Relaxed point defects in Cu2GeS3 (Cmc21)

Each is one defect in a periodic cell, named by the atoms that it adds and removes. Nearby atoms may have rearranged, and its site needn't be the most stable one. Unless it was free, the lattice is the bulk crystal's, which may come from another functional.

One S vacancy (Cu16Ge8S23, charge -2), loosely relaxed in r2SCAN:
47
Lattice="-7.4559 0 6.1289 -7.4559 0 -6.1289 -5.5919 -9.6235 0" pbc="T T T"
S -14.833 -8.512 -3.866
S -11.184 -8.494 -3.856
S -13.05 -5.285 -3.838
S -9.327 -5.279 -3.823
S -7.427 -2.173 -3.804
S -11.11 -2.094 -3.843
Ge -13.09 -7.345 -3.051
Cu -9.25 -1.035 -3.057
Cu -5.59 -1.033 -3.082
Ge -9.305 -7.335 -3.031
Cu -7.428 -4.303 -2.996
Cu -11.202 -4.211 -3.015
S -5.564 -7.455 -0.862
S -16.771 -7.431 -0.853
S -13.084 -7.432 -0.786
S -9.277 -7.424 -0.757
S -11.212 -4.292 -0.757
S -3.764 -4.308 -0.772
S -5.591 -1.068 -0.766
S -13.032 -1.018 -0.755
S -9.313 -1.03 -0.77
S -1.863 -1.033 -0.77
S -14.935 -4.295 -0.736
S -7.486 -4.309 -0.741
Cu -11.175 -8.523 -0.493
Cu -14.958 -8.49 -0.03
Cu -7.355 -8.498 -0.031
Cu -18.612 -8.43 -0.019
Cu -16.802 -5.36 0.017
Cu -5.6 -5.389 0.004
Ge -3.704 -2.278 0.043
Cu -13.054 -5.34 0.092
Cu -9.346 -5.329 0.106
Ge -14.904 -2.256 0.089
Ge -11.179 -2.26 0.083
Ge -7.482 -2.271 0.067
S -15.037 -8.52 2.269
S -13.047 -5.416 2.348
S -11.209 -2.187 2.31
S -7.523 -2.074 2.296
S -9.269 -5.329 2.357
Ge -12.77 -7.632 2.916
Ge -9.616 -7.512 2.93
Cu -11.184 -4.337 3.068
Cu -9.408 -1.038 3.08
Cu -7.44 -4.201 3.152
Cu -5.58 -1.683 3.255

One Ge vacancy (Cu16Ge7S24, charge -4), loosely relaxed in r2SCAN:
47
Lattice="-7.4559 0 6.1289 -7.4559 0 -6.1289 -5.5919 -9.6235 0" pbc="T T T"
S -14.916 -8.585 -3.875
S -7.442 -2.161 -3.886
S -11.215 -8.619 -3.84
S -9.3 -5.369 -3.815
S -13.018 -5.322 -3.811
S -11.196 -2.182 -3.806
Cu -7.415 -4.291 -3.068
Cu -9.293 -1.12 -3.072
Ge -13.048 -7.37 -3.001
Ge -9.329 -7.436 -3.039
Cu -5.516 -1.2 -3.043
Cu -11.17 -4.269 -2.91
S -16.793 -7.502 -0.767
S -9.323 -7.489 -0.795
S -13.077 -7.429 -0.764
S -5.597 -7.417 -0.804
S -14.903 -4.307 -0.759
S -7.452 -4.314 -0.777
S -13.132 -1.059 -0.824
S -9.282 -1.121 -0.818
S -5.619 -1.073 -0.77
S -1.859 -1.085 -0.766
S -3.709 -4.305 -0.71
S -11.144 -4.138 -0.722
Cu -18.677 -8.572 -0.007
Cu -14.894 -8.618 -0.003
Cu -11.208 -8.505 -0.007
Cu -7.422 -8.521 -0.043
Cu -12.884 -5.287 0.009
Cu -9.424 -5.35 -0.013
Ge -14.802 -2.22 -0.012
Ge -7.567 -2.232 -0.023
Cu -16.728 -5.39 0.054
Cu -5.598 -5.337 0.059
Ge -3.731 -2.24 0.086
S -11.194 -2.119 2.137
S -7.469 -2.176 2.231
S -14.958 -8.708 2.287
S -11.192 -8.545 2.283
S -9.338 -5.309 2.277
S -12.926 -5.226 2.285
Cu -5.664 -1.095 3.05
Ge -13.107 -7.287 3.062
Ge -9.328 -7.342 3.111
Cu -7.472 -4.28 3.089
Cu -9.423 -1.258 3.092
Cu -11.148 -4.049 3.17

One Ge vacancy (Cu16Ge7S24, charge -2), loosely relaxed in r2SCAN:
47
Lattice="-7.4559 0 6.1289 -7.4559 0 -6.1289 -5.5919 -9.6235 0" pbc="T T T"
S -14.948 -8.565 -3.858
S -7.479 -2.165 -3.89
S -11.237 -8.61 -3.84
S -13.005 -5.309 -3.832
S -9.298 -5.317 -3.798
S -11.209 -2.161 -3.825
Cu -7.386 -4.295 -3.066
Cu -5.575 -1.186 -3.094
Cu -9.304 -1.109 -3.069
Ge -13.067 -7.355 -2.997
Ge -9.35 -7.396 -3.019
Cu -11.153 -4.27 -2.889
S -16.799 -7.5 -0.751
S -9.351 -7.47 -0.77
S -13.076 -7.443 -0.761
S -5.622 -7.447 -0.792
S -7.44 -4.308 -0.786
S -3.704 -4.315 -0.75
S -13.104 -1.084 -0.8
S -9.264 -1.106 -0.813
S -5.59 -1.092 -0.793
S -1.888 -1.094 -0.804
S -14.868 -4.315 -0.743
S -11.058 -4.155 -0.704
Cu -12.836 -5.283 -0.059
Cu -18.69 -8.581 -0.01
Cu -14.909 -8.605 0.011
Cu -11.215 -8.537 -0.006
Cu -7.469 -8.537 -0.028
Cu -5.588 -5.346 0.041
Ge -14.81 -2.21 -0.015
Ge -7.55 -2.214 -0.024
Cu -16.748 -5.359 0.061
Cu -9.362 -5.344 0.058
Ge -3.721 -2.253 0.068
S -11.257 -2.17 2.125
S -7.484 -2.15 2.237
S -14.991 -8.658 2.297
S -11.209 -8.562 2.284
S -12.922 -5.261 2.27
S -9.269 -5.312 2.315
Cu -9.47 -1.265 3.009
Ge -9.348 -7.359 3.141
Ge -13.105 -7.309 3.082
Cu -7.416 -4.243 3.115
Cu -11.091 -4.098 3.127
Cu -5.67 -1.104 3.08

One Ge vacancy (Cu16Ge7S24, charge -3, atomic moments summing to 0.8 μB), loosely relaxed in r2SCAN:
47
Lattice="-7.4559 0 6.1289 -7.4559 0 -6.1289 -5.5919 -9.6235 0" pbc="T T T"
S -14.929 -8.566 -3.863
S -7.46 -2.156 -3.884
S -11.24 -8.618 -3.834
S -13.006 -5.313 -3.827
S -9.285 -5.339 -3.815
S -11.202 -2.15 -3.821
Cu -7.389 -4.29 -3.068
Cu -5.542 -1.198 -3.058
Cu -9.296 -1.107 -3.066
Ge -13.056 -7.351 -2.995
Ge -9.348 -7.409 -3.033
Cu -11.15 -4.258 -2.929
S -16.799 -7.507 -0.766
S -9.342 -7.487 -0.786
S -13.081 -7.446 -0.76
S -5.609 -7.434 -0.801
S -14.887 -4.306 -0.755
S -7.448 -4.306 -0.781
S -13.117 -1.079 -0.806
S -9.274 -1.112 -0.81
S -5.602 -1.085 -0.773
S -1.88 -1.087 -0.779
S -3.706 -4.311 -0.731
S -11.091 -4.192 -0.738
Cu -18.685 -8.581 -0.005
Cu -14.91 -8.61 0.017
Cu -11.212 -8.524 -0.001
Cu -7.446 -8.524 -0.033
Cu -16.734 -5.382 0.046
Cu -9.377 -5.362 0.03
Cu -12.868 -5.292 -0.032
Cu -5.592 -5.343 0.043
Ge -14.81 -2.215 -0.007
Ge -7.561 -2.219 -0.019
Ge -3.727 -2.251 0.076
S -11.231 -2.143 2.116
S -7.484 -2.154 2.238
S -14.991 -8.68 2.301
S -11.199 -8.554 2.287
S -9.294 -5.313 2.305
S -12.913 -5.243 2.276
Ge -9.339 -7.353 3.125
Ge -13.11 -7.294 3.072
Cu -7.434 -4.255 3.098
Cu -11.116 -4.066 3.149
Cu -9.458 -1.264 3.06
Cu -5.675 -1.097 3.071

One interstitial S atom (Cu16Ge8S25, charge -2), loosely relaxed in r2SCAN:
49
Lattice="-7.4559 0 6.1289 -7.4559 0 -6.1289 -5.5919 -9.6235 0" pbc="T T T"
S -14.996 -8.494 -3.927
S -9.355 -5.488 -3.863
S -11.134 -2.185 -3.817
S -7.477 -2.226 -3.849
S -13.062 -5.256 -3.708
S -11.687 -8.551 -3.57
Ge -9.447 -7.66 -3.259
Cu -7.503 -4.377 -3.11
Cu -9.298 -1.041 -3.104
Cu -11.117 -4.286 -2.964
Cu -5.645 -1.13 -3.005
Ge -13.29 -7.276 -2.825
S -16.758 -7.255 -1.152
S -9.356 -7.513 -0.924
S -13.158 -1.126 -0.916
S -7.4 -4.369 -0.836
S -14.955 -4.283 -0.77
S -9.151 -1.072 -0.832
S -1.874 -1.037 -0.756
S -3.748 -4.307 -0.706
S -11.211 -4.14 -0.708
S -5.558 -1.036 -0.74
S -13.19 -7.354 -0.586
S -5.476 -7.42 -0.643
Cu -18.487 -8.583 -0.423
Cu -9.341 -5.345 -0.202
Cu -11.233 -8.422 -0.075
Cu -7.434 -8.432 -0.094
Cu -16.781 -5.356 0.032
Ge -14.947 -2.253 0.046
Ge -7.394 -2.33 -0.022
Cu -13.039 -5.213 0.103
Ge -3.704 -2.262 0.082
Cu -5.575 -5.336 0.177
Ge -11.172 -2.055 0.189
Cu -14.774 -8.668 0.273
S -16.868 -9.064 1.038
S -9.292 -5.15 2.068
S -11.095 -8.523 2.197
S -7.429 -2.137 2.211
S -12.971 -5.316 2.376
S -11.204 -2.234 2.46
S -14.504 -8.572 2.565
Ge -9.332 -7.179 2.835
Cu -5.569 -1.103 2.95
Cu -7.501 -4.193 3.103
Cu -9.318 -1.169 3.093
Ge -12.843 -7.332 3.25
Cu -11.114 -4.296 3.177

One interstitial S atom (Cu16Ge8S25, charge -3, atomic moments summing to 0.8 μB), loosely relaxed in r2SCAN:
49
Lattice="-7.4559 0 6.1289 -7.4559 0 -6.1289 -5.5919 -9.6235 0" pbc="T T T"
S -14.998 -8.482 -3.936
S -9.359 -5.467 -3.852
S -7.464 -2.219 -3.889
S -11.139 -2.16 -3.796
S -13.05 -5.254 -3.71
S -11.7 -8.556 -3.581
Ge -9.447 -7.653 -3.277
Cu -7.502 -4.361 -3.12
Cu -9.271 -1.028 -3.147
Cu -5.632 -1.143 -3.016
Cu -11.119 -4.258 -2.947
Ge -13.286 -7.273 -2.825
S -16.783 -7.285 -1.128
S -13.319 -1.08 -0.964
S -9.363 -7.498 -0.933
S -9.01 -1.05 -0.892
S -7.396 -4.367 -0.843
S -14.956 -4.288 -0.773
S -3.743 -4.316 -0.681
S -11.204 -4.133 -0.7
S -5.521 -1.042 -0.739
S -1.922 -1.04 -0.746
S -13.198 -7.351 -0.59
S -5.493 -7.409 -0.637
Cu -18.515 -8.58 -0.331
Cu -9.347 -5.339 -0.188
Cu -11.237 -8.414 -0.083
Cu -7.453 -8.424 -0.101
Ge -7.365 -2.316 -0.055
Cu -16.77 -5.373 0.041
Ge -14.977 -2.239 0.005
Cu -13.026 -5.211 0.111
Ge -3.708 -2.268 0.101
Cu -5.585 -5.333 0.181
Ge -11.171 -1.988 0.192
Cu -14.763 -8.7 0.286
S -16.846 -9.127 1.067
S -9.291 -5.161 2.082
S -11.086 -8.512 2.191
S -7.428 -2.159 2.178
S -12.976 -5.326 2.38
S -11.192 -2.265 2.503
S -14.469 -8.603 2.564
Ge -9.331 -7.184 2.859
Cu -5.597 -1.089 2.918
Cu -7.492 -4.207 3.101
Cu -9.303 -1.199 3.098
Cu -11.119 -4.336 3.201
Ge -12.843 -7.341 3.256

One interstitial Cu atom (Cu17Ge8S24, charge +1), loosely relaxed in r2SCAN:
49
Lattice="-7.4559 0 6.1289 -7.4559 0 -6.1289 -5.5919 -9.6235 0" pbc="T T T"
S -14.936 -8.589 -3.857
S -11.234 -8.607 -3.854
S -13.048 -5.327 -3.863
S -7.471 -2.184 -3.859
S -11.179 -2.136 -3.862
S -9.388 -5.352 -3.819
Ge -13.084 -7.365 -3.053
Cu -9.322 -1.12 -3.061
Cu -5.633 -1.136 -3.066
Ge -9.405 -7.414 -2.973
Cu -7.474 -4.281 -3.04
Cu -11.289 -4.2 -3.024
S -16.828 -7.5 -0.81
S -13.051 -7.487 -0.819
S -9.361 -7.489 -0.75
S -5.622 -7.485 -0.754
S -14.943 -4.319 -0.79
S -11.168 -4.302 -0.789
S -7.494 -4.323 -0.783
S -3.788 -4.313 -0.79
S -13.067 -1.072 -0.793
S -9.331 -1.054 -0.785
S -5.609 -1.07 -0.791
S -1.88 -1.065 -0.797
Cu -18.667 -8.54 0.001
Cu -14.922 -8.469 0.004
Cu -11.209 -8.54 0.01
Cu -7.48 -8.53 -0.005
Cu -16.856 -5.37 -0.02
Cu -12.999 -5.354 -0.047
Cu -9.324 -5.384 0.035
Cu -5.632 -5.373 0.01
Ge -14.928 -2.277 0.038
Ge -11.191 -2.263 0.034
Ge -7.467 -2.285 0.035
Ge -3.744 -2.276 0.037
Cu -14.907 -6.181 1.281
S -14.936 -8.588 2.292
S -11.192 -8.612 2.28
S -12.982 -5.345 2.302
S -9.319 -5.325 2.286
S -7.459 -2.182 2.271
S -11.209 -2.135 2.265
Ge -9.336 -7.369 3.086
Cu -7.46 -4.293 3.074
Cu -11.123 -4.207 3.099
Cu -9.335 -1.185 3.063
Cu -5.609 -1.149 3.061
Ge -13.016 -7.407 3.152

One interstitial Ge atom (Cu16Ge9S24, charge +2), relaxed in r2SCAN:
49
Lattice="-7.4559 0 6.1289 -7.4559 0 -6.1289 -5.5919 -9.6235 0" pbc="T T T"
S -11.227 -8.577 -3.852
S -13.024 -5.289 -3.866
S -14.914 -8.559 -3.848
S -9.435 -5.285 -3.765
S -7.456 -2.184 -3.823
S -11.162 -2.085 -3.845
Ge -13.067 -7.328 -3.061
Cu -7.44 -4.354 -3.091
Cu -9.295 -1.092 -3.067
Ge -9.404 -7.399 -2.957
Cu -11.292 -4.145 -3.016
Cu -5.642 -1.095 -3.048
S -16.823 -7.468 -0.814
S -13.014 -7.478 -0.828
S -5.595 -7.451 -0.75
S -7.466 -4.295 -0.803
S -14.922 -4.208 -0.818
S -11.086 -4.232 -0.792
S -3.831 -4.232 -0.8
S -9.309 -1.051 -0.793
S -13.047 -1.035 -0.791
S -5.603 -1.028 -0.781
S -1.86 -1.029 -0.774
S -9.341 -7.462 -0.741
Cu -12.865 -5.283 -0.057
Cu -14.902 -8.577 0.029
Cu -18.652 -8.512 0.013
Cu -11.175 -8.515 0.029
Cu -7.454 -8.487 0.002
Cu -9.267 -5.366 0.03
Cu -5.632 -5.353 0.014
Cu -16.949 -5.25 -0.028
Ge -7.441 -2.27 0.036
Ge -14.907 -2.171 0.085
Ge -11.171 -2.209 0.056
Ge -3.743 -2.21 0.061
Ge -14.909 -6.145 0.909
S -11.167 -8.575 2.289
S -9.283 -5.288 2.276
S -11.206 -2.079 2.283
S -7.441 -2.144 2.27
S -14.92 -8.62 2.388
S -12.888 -5.279 2.358
Cu -7.427 -4.261 3.038
Ge -9.308 -7.331 3.082
Cu -11.055 -4.149 3.102
Cu -9.314 -1.184 3.086
Cu -5.599 -1.11 3.066
Ge -12.982 -7.388 3.161

S in place of one Cu atom (Cu15Ge8S25, charge +1), loosely relaxed in r2SCAN:
48
Lattice="-7.4559 0 6.1289 -7.4559 0 -6.1289 -5.5919 -9.6235 0" pbc="T T T"
S -14.916 -8.555 -3.902
S -11.164 -8.572 -3.907
S -9.295 -5.326 -3.851
S -11.146 -2.122 -3.868
S -7.431 -2.167 -3.849
S -13.008 -5.19 -3.481
Cu -7.405 -4.313 -3.088
Cu -9.291 -1.088 -3.095
Cu -5.584 -1.1 -3.089
Ge -13.04 -7.447 -3.004
Ge -9.309 -7.375 -3.036
Cu -11.037 -4.18 -2.976
S -5.561 -7.567 -0.868
S -7.641 -4.262 -0.881
S -3.641 -4.303 -0.855
S -16.777 -7.477 -0.809
S -13.038 -7.526 -0.774
S -9.306 -7.488 -0.808
S -14.927 -4.33 -0.755
S -13.033 -1.091 -0.804
S -5.579 -1.089 -0.802
S -1.85 -1.064 -0.8
S -9.337 -1.041 -0.807
S -11.21 -4.324 -0.749
Cu -18.616 -8.558 -0.058
Cu -7.415 -8.522 -0.052
Cu -14.924 -8.51 -0.017
Cu -11.138 -8.549 -0.041
Cu -16.785 -5.377 0.024
Cu -13.057 -5.423 -0.007
Cu -9.36 -5.394 0.02
Ge -14.897 -2.283 0.045
Ge -11.174 -2.279 0.049
Ge -3.689 -2.266 0.026
Ge -7.481 -2.245 0.025
S -5.679 -4.787 0.638
S -14.935 -8.587 2.246
S -11.158 -8.593 2.229
S -13.035 -5.383 2.242
S -9.311 -5.327 2.272
S -11.185 -2.179 2.283
S -7.465 -2.106 2.262
Cu -5.582 -1.135 3.048
Ge -13.04 -7.431 3.094
Ge -9.33 -7.375 3.093
Cu -11.216 -4.32 3.054
Cu -7.572 -4.176 3.13
Cu -9.344 -1.113 3.056

Cu in place of one S atom (Cu17Ge8S23, charge +1), relaxed in r2SCAN:
48
Lattice="-7.4559 0 6.1289 -7.4559 0 -6.1289 -5.5919 -9.6235 0" pbc="T T T"
S -9.338 -5.399 -3.877
S -11.23 -8.561 -3.845
S -14.901 -8.53 -3.841
S -7.446 -2.195 -3.816
S -11.196 -2.128 -3.847
Ge -13.054 -7.062 -3.089
Cu -5.593 -1.114 -3.074
Ge -9.363 -7.443 -3.025
Cu -7.497 -4.324 -3.022
Cu -9.286 -1.103 -3.038
Cu -10.828 -4.097 -2.897
S -16.787 -7.534 -0.798
S -13.05 -7.492 -0.846
S -9.323 -7.522 -0.794
S -5.604 -7.483 -0.774
S -14.905 -4.344 -0.757
S -13.039 -1.069 -0.756
S -9.304 -1.076 -0.771
S -5.576 -1.075 -0.784
S -1.828 -1.076 -0.768
S -11.246 -4.336 -0.748
S -7.553 -4.346 -0.735
S -3.68 -4.336 -0.729
Cu -5.61 -5.268 -0.324
Cu -18.647 -8.525 0.016
Cu -14.887 -8.508 -0.028
Cu -11.191 -8.523 -0.039
Cu -7.457 -8.536 0.017
Cu -16.731 -5.439 -0.002
Cu -9.395 -5.427 0.014
Ge -7.445 -2.277 0.036
Ge -3.704 -2.263 0.049
Cu -13.067 -5.454 0.053
Ge -14.887 -2.298 0.079
Ge -11.178 -2.281 0.073
Cu -5.568 -4.877 2.167
S -14.9 -8.613 2.265
S -11.199 -8.559 2.256
S -9.322 -5.362 2.267
S -13.058 -5.334 2.306
S -11.168 -2.167 2.312
S -7.374 -2.189 2.286
Ge -13.065 -7.386 3.108
Ge -9.299 -7.41 3.103
Cu -11.197 -4.292 3.104
Cu -9.275 -1.168 3.074
Cu -5.584 -1.049 3.099
Cu -7.742 -4.144 3.199

Cu in place of one S atom (Cu17Ge8S23, charge -1), loosely relaxed in r2SCAN:
48
Lattice="-7.4559 0 6.1289 -7.4559 0 -6.1289 -5.5919 -9.6235 0" pbc="T T T"
S -14.753 -8.513 -3.875
S -11.177 -8.493 -3.862
S -13.03 -5.269 -3.855
S -11.109 -2.033 -3.851
S -9.339 -5.255 -3.83
S -7.413 -2.167 -3.808
Cu -5.583 -1.025 -3.057
Ge -13.039 -7.311 -3.037
Ge -9.342 -7.297 -3.012
Cu -7.441 -4.292 -3.009
Cu -11.203 -4.149 -3.026
Cu -9.23 -1.037 -3.048
S -5.583 -7.46 -0.861
S -16.762 -7.431 -0.853
S -13.067 -7.427 -0.779
S -11.207 -4.283 -0.768
S -7.487 -4.307 -0.752
S -3.762 -4.302 -0.774
S -13.037 -1.024 -0.762
S -9.315 -1.025 -0.764
S -1.862 -1.033 -0.775
S -9.295 -7.416 -0.748
S -14.927 -4.296 -0.742
S -5.591 -1.05 -0.743
Cu -11.175 -8.524 -0.343
Cu -14.945 -8.477 -0.034
Cu -7.383 -8.497 -0.042
Cu -18.612 -8.443 -0.041
Cu -16.799 -5.351 0.01
Cu -5.6 -5.382 -0.011
Ge -3.703 -2.269 0.03
Cu -13.046 -5.335 0.078
Cu -9.346 -5.322 0.105
Ge -14.904 -2.26 0.084
Ge -11.179 -2.259 0.086
Ge -7.492 -2.275 0.061
Cu -11.163 -8.867 2.228
S -15.08 -8.517 2.266
S -13.06 -5.42 2.336
S -11.215 -2.195 2.316
S -7.542 -2.097 2.293
S -9.276 -5.35 2.354
Ge -12.969 -7.596 2.956
Ge -9.402 -7.516 2.954
Cu -11.193 -4.34 3.069
Cu -7.425 -4.23 3.142
Cu -9.408 -1.042 3.076
Cu -5.592 -1.607 3.203

Cu in place of one S atom (Cu17Ge8S23, charge -3), loosely relaxed in r2SCAN:
48
Lattice="-7.4559 0 6.1289 -7.4559 0 -6.1289 -5.5919 -9.6235 0" pbc="T T T"
S -14.76 -8.563 -3.852
S -11.177 -8.539 -3.858
S -11.088 -2.067 -3.925
S -13.04 -5.301 -3.839
S -9.307 -5.255 -3.833
S -7.409 -2.3 -3.679
Cu -11.193 -4.168 -3.054
Cu -9.196 -1.106 -3.054
Cu -5.658 -1.049 -3.072
Ge -13.041 -7.348 -3.028
Ge -9.362 -7.291 -3.012
Cu -7.399 -4.402 -2.936
S -12.602 -0.903 -0.983
S -2.341 -0.902 -0.949
S -5.603 -7.555 -0.835
S -13.069 -7.421 -0.772
S -16.726 -7.334 -0.818
S -11.179 -4.299 -0.787
S -3.754 -4.313 -0.786
S -9.232 -1.055 -0.752
S -9.364 -7.39 -0.744
S -7.453 -4.359 -0.669
S -14.831 -4.088 -0.653
S -5.718 -1.089 -0.72
Cu -11.197 -8.569 -0.303
Cu -14.956 -8.485 -0.042
Cu -7.464 -8.494 -0.002
Cu -18.573 -8.425 -0.014
Cu -5.544 -5.466 0.01
Cu -16.689 -5.214 -0.001
Ge -3.789 -2.25 -0.044
Ge -11.126 -2.24 -0.018
Cu -13.059 -5.321 0.113
Cu -9.35 -5.323 0.134
Ge -7.5 -2.313 0.106
Ge -14.894 -1.853 0.101
S -15.086 -8.499 2.249
S -11.286 -2.227 2.212
Cu -11.114 -8.925 2.285
S -7.607 -2.093 2.335
S -13.029 -5.489 2.366
S -9.239 -5.353 2.379
Ge -12.945 -7.665 2.97
Ge -9.397 -7.509 3.013
Cu -11.177 -4.343 3.049
Cu -9.539 -1.025 2.957
Cu -5.601 -1.688 3.097
Cu -7.398 -4.203 3.237

Cu in place of one Ge atom (Cu17Ge7S24, charge -3), loosely relaxed in r2SCAN:
48
Lattice="-7.4559 0 6.1289 -7.4559 0 -6.1289 -5.5919 -9.6235 0" pbc="T T T"
S -14.897 -8.584 -3.875
S -7.441 -2.163 -3.873
S -11.213 -8.585 -3.847
S -9.295 -5.356 -3.836
S -13.045 -5.321 -3.839
S -11.178 -2.173 -3.826
Cu -9.298 -1.116 -3.071
Ge -13.053 -7.357 -3.004
Ge -9.326 -7.407 -3.029
Cu -11.182 -4.285 -3.009
Cu -7.439 -4.279 -3.045
Cu -5.583 -1.129 -3.048
S -16.794 -7.486 -0.775
S -13.084 -7.472 -0.772
S -9.317 -7.508 -0.79
S -5.596 -7.423 -0.806
S -14.893 -4.306 -0.76
S -11.167 -4.268 -0.792
S -7.486 -4.307 -0.767
S -13.064 -1.055 -0.795
S -9.322 -1.105 -0.802
S -5.628 -1.07 -0.767
S -1.84 -1.088 -0.76
S -3.718 -4.307 -0.727
Cu -14.928 -8.584 0.013
Cu -18.666 -8.537 -0.006
Cu -11.201 -8.508 -0.003
Cu -7.414 -8.53 -0.041
Cu -16.734 -5.374 0.032
Cu -9.396 -5.387 0.008
Cu -12.952 -5.341 0.015
Cu -5.612 -5.329 0.026
Ge -14.803 -2.23 0.008
Cu -11.199 -2.177 0.032
Ge -7.552 -2.23 0.002
Ge -3.729 -2.243 0.062
S -14.934 -8.649 2.29
S -11.182 -8.554 2.285
S -12.978 -5.259 2.279
S -9.33 -5.308 2.28
S -7.465 -2.159 2.255
S -11.202 -2.115 2.283
Ge -13.078 -7.31 3.075
Ge -9.314 -7.345 3.109
Cu -7.471 -4.265 3.096
Cu -11.167 -4.167 3.135
Cu -9.365 -1.18 3.091
Cu -5.626 -1.11 3.058

Cu in place of one Ge atom (Cu17Ge7S24, charge -2, atomic moments summing to 0.9 μB), loosely relaxed in r2SCAN:
48
Lattice="-7.4559 0 6.1289 -7.4559 0 -6.1289 -5.5919 -9.6235 0" pbc="T T T"
S -14.936 -8.568 -3.861
S -7.447 -2.157 -3.873
S -11.223 -8.598 -3.846
S -13.028 -5.32 -3.842
S -9.288 -5.337 -3.834
S -11.184 -2.172 -3.83
Cu -7.419 -4.278 -3.057
Cu -9.3 -1.112 -3.078
Cu -5.577 -1.145 -3.054
Ge -13.062 -7.354 -3.005
Ge -9.341 -7.392 -3.031
Cu -11.161 -4.289 -2.985
S -16.796 -7.489 -0.775
S -13.088 -7.476 -0.775
S -9.337 -7.496 -0.789
S -5.61 -7.444 -0.795
S -14.879 -4.306 -0.757
S -11.142 -4.26 -0.773
S -7.475 -4.303 -0.78
S -13.067 -1.067 -0.812
S -9.301 -1.096 -0.807
S -5.608 -1.075 -0.768
S -1.855 -1.079 -0.761
S -3.718 -4.319 -0.735
Cu -14.933 -8.579 0.026
Cu -18.673 -8.546 -0.006
Cu -11.209 -8.513 -0.006
Cu -7.448 -8.522 -0.027
Cu -16.736 -5.369 0.035
Cu -9.37 -5.375 0.016
Cu -12.939 -5.338 -0.002
Cu -5.612 -5.341 0.026
Ge -14.815 -2.226 0.008
Cu -11.206 -2.158 0.022
Ge -7.538 -2.226 0.002
Ge -3.723 -2.26 0.062
S -14.951 -8.638 2.303
S -11.198 -8.556 2.279
S -12.97 -5.276 2.275
S -9.306 -5.301 2.286
S -7.468 -2.158 2.254
S -11.199 -2.137 2.274
Cu -5.631 -1.105 3.046
Ge -13.083 -7.319 3.088
Ge -9.337 -7.341 3.115
Cu -7.444 -4.262 3.101
Cu -11.154 -4.18 3.132
Cu -9.37 -1.184 3.083

Ge in place of one S atom (Cu16Ge9S23, charge -2), relaxed in r2SCAN:
48
Lattice="-7.4559 0 6.1289 -7.4559 0 -6.1289 -5.5919 -9.6235 0" pbc="T T T"
S -14.908 -8.517 -3.868
S -11.185 -8.52 -3.868
S -11.131 -2.202 -3.853
S -13.042 -5.279 -3.845
S -9.31 -5.289 -3.833
S -7.483 -2.113 -3.823
Ge -13.095 -7.334 -3.053
Ge -9.289 -7.345 -3.05
Cu -5.588 -1.097 -3.135
Cu -9.352 -1.031 -3.064
Cu -11.189 -4.286 -3.006
Cu -7.477 -4.213 -3.007
S -5.592 -1.107 -0.857
S -13.043 -7.473 -0.818
S -9.332 -7.477 -0.817
S -16.748 -7.436 -0.787
S -5.617 -7.436 -0.778
S -7.494 -4.309 -0.76
S -3.74 -4.318 -0.783
S -13.021 -1.061 -0.751
S -1.856 -1.051 -0.773
S -9.316 -1.045 -0.776
S -14.922 -4.301 -0.747
S -11.2 -4.319 -0.75
Cu -11.178 -8.534 -0.16
Cu -18.622 -8.476 -0.048
Cu -14.899 -8.504 -0.012
Cu -7.45 -8.502 -0.02
Cu -16.783 -5.351 0.036
Cu -5.606 -5.337 0.022
Ge -3.721 -2.285 0.04
Cu -13.051 -5.383 0.057
Cu -9.327 -5.393 0.058
Ge -14.894 -2.265 0.078
Ge -11.168 -2.282 0.08
Ge -7.452 -2.274 0.055
Ge -11.204 -8.806 2.122
S -14.934 -8.536 2.274
S -13.094 -5.288 2.325
S -9.264 -5.303 2.321
S -11.153 -2.159 2.308
S -7.454 -2.165 2.288
Ge -12.917 -7.393 3.062
Ge -9.484 -7.403 3.062
Cu -11.173 -4.308 3.069
Cu -7.446 -4.241 3.135
Cu -9.303 -1.08 3.076
Cu -5.551 -1.244 3.16

Ge in place of one Cu atom (Cu15Ge9S24, charge +3), loosely relaxed in r2SCAN:
48
Lattice="-7.4559 0 6.1289 -7.4559 0 -6.1289 -5.5919 -9.6235 0" pbc="T T T"
S -14.921 -8.58 -3.87
S -11.181 -8.586 -3.848
S -13.015 -5.296 -3.819
S -9.309 -5.309 -3.838
S -7.45 -2.169 -3.825
S -11.186 -2.123 -3.808
Cu -9.31 -1.112 -3.063
Cu -5.587 -1.132 -3.077
Ge -13.055 -7.468 -3.027
Ge -9.32 -7.347 -3.013
Cu -7.433 -4.299 -3.048
Cu -11.161 -4.23 -3.035
S -16.784 -7.485 -0.779
S -13.06 -7.468 -0.802
S -9.321 -7.494 -0.782
S -5.594 -7.442 -0.781
S -14.932 -4.326 -0.785
S -11.184 -4.312 -0.788
S -7.521 -4.32 -0.784
S -3.682 -4.296 -0.78
S -13.061 -1.059 -0.761
S -9.301 -1.063 -0.785
S -1.86 -1.087 -0.796
S -5.586 -1.038 -0.801
Cu -18.633 -8.513 0.012
Cu -14.908 -8.511 -0.003
Cu -11.191 -8.497 -0.004
Cu -7.435 -8.544 -0.036
Cu -16.747 -5.385 0.033
Cu -13.047 -5.352 -0.028
Cu -9.361 -5.398 0.031
Ge -5.596 -5.286 0.009
Ge -14.891 -2.297 0.075
Ge -11.18 -2.274 0.066
Ge -7.442 -2.179 0.09
Ge -3.732 -2.161 0.102
S -13.019 -5.274 2.249
S -14.912 -8.575 2.287
S -11.198 -8.563 2.287
S -9.283 -5.315 2.288
S -11.17 -2.168 2.298
S -7.437 -2.148 2.308
Ge -13.052 -7.325 2.994
Ge -9.324 -7.347 3.12
Cu -11.167 -4.297 3.078
Cu -7.449 -4.249 3.097
Cu -9.324 -1.117 3.051
Cu -5.602 -1.098 3.095
